Relaxed crystal structures

VNCl4 (P-1), relaxed in r2SCAN+D4:
{"group": "P-1", "cell": {"a": 5.894, "b": 7.175, "c": 7.677, "alpha": 108.67, "beta": 95.05, "gamma": 112.35}, "sites": [["V", "2i", 0.2351, -0.0017, 0.3469], ["N", "2i", 0.4081, 0.1452, 0.2436], ["Cl", "2i", 0.0217, 0.2032, 0.4482], ["Cl", "2i", 0.0554, 0.2685, 0.9036], ["Cl", "2i", 0.4048, 0.6967, 0.8381], ["Cl", "2i", 0.453, 0.7782, 0.3466]]}

LiYCl4 (I41/a), relaxed in r2SCAN+D4:
{"group": "I4_1/a", "origin": 2, "cell": {"a": 6.406, "c": 13.054}, "sites": [["Li", "4a", 0, 0.25, 0.125], ["Y", "4b", 0, 0.25, 0.625], ["Cl", "16f", 0.2166, 0.5786, 0.5456]]}

CdGeCl4 (P3m1), relaxed in r2SCAN+D4:
{"group": "P3m1", "cell": {"a": 3.865, "c": 11.827}, "sites": [["Cd", "1a", 0, 0, 0], ["Ge", "1c", "2/3", "1/3", 0.5001], ["Cl", "1b", "1/3", "2/3", 0.1202], ["Cl", "1a", 0, 0, 0.3737], ["Cl", "1b", "1/3", "2/3", 0.6263], ["Cl", "1c", "2/3", "1/3", 0.8797]]}

CdZnCl4 (I-4), relaxed in r2SCAN+D4:
{"group": "I-4", "cell": {"a": 5.449, "c": 10.856}, "sites": [["Zn", "2a", 0, 0, 0], ["Cd", "2c", 0, 0.5, 0.25], ["Cl", "8g", 0.2559, 0.228, 0.1188]]}

HgZnCl4 (I-4), relaxed in r2SCAN+D4:
{"group": "I-4", "cell": {"a": 5.454, "c": 10.861}, "sites": [["Zn", "2a", 0, 0, 0], ["Hg", "2c", 0, 0.5, 0.25], ["Cl", "8g", 0.261, 0.2243, 0.1176]]}

LiLuCl4 (I41/a), relaxed in r2SCAN+D4:
{"group": "I4_1/a", "origin": 2, "cell": {"a": 6.336, "c": 12.893}, "sites": [["Li", "4a", 0, 0.25, 0.125], ["Lu", "4b", 0, 0.25, 0.625], ["Cl", "16f", 0.2137, 0.5754, 0.5469]]}

LiLuCl4 (P2/c), relaxed in r2SCAN+D4:
{"group": "P2/c", "cell": {"a": 5.974, "b": 7.334, "c": 6.458, "beta": 91.99}, "sites": [["Li", "2f", 0.5, 0.6132, 0.25], ["Lu", "2e", 0, 0.1567, 0.25], ["Cl", "4g", 0.2378, 0.887, 0.4247], ["Cl", "4g", 0.2633, 0.3826, 0.423]]}

LiYCl4 (P4/nbm), relaxed in r2SCAN+D4:
{"group": "P4/nbm", "origin": 2, "cell": {"a": 6.47, "c": 6.33}, "sites": [["Y", "2a", 0.25, 0.25, 0], ["Li", "2d", 0.75, 0.25, 0.5], ["Cl", "8m", 0.5629, 0.4371, 0.2354]]}

LiYCl4 (P2/c), relaxed in r2SCAN+rVV10:
{"group": "P2/c", "cell": {"a": 6.33, "b": 6.488, "c": 6.414, "beta": 99.85}, "sites": [["Li", "2e", 0, 0.1718, 0.25], ["Y", "2f", 0.5, 0.74, 0.25], ["Cl", "4g", 0.2586, 0.0685, 0.0147], ["Cl", "4g", 0.2598, 0.4299, 0.4044]]}
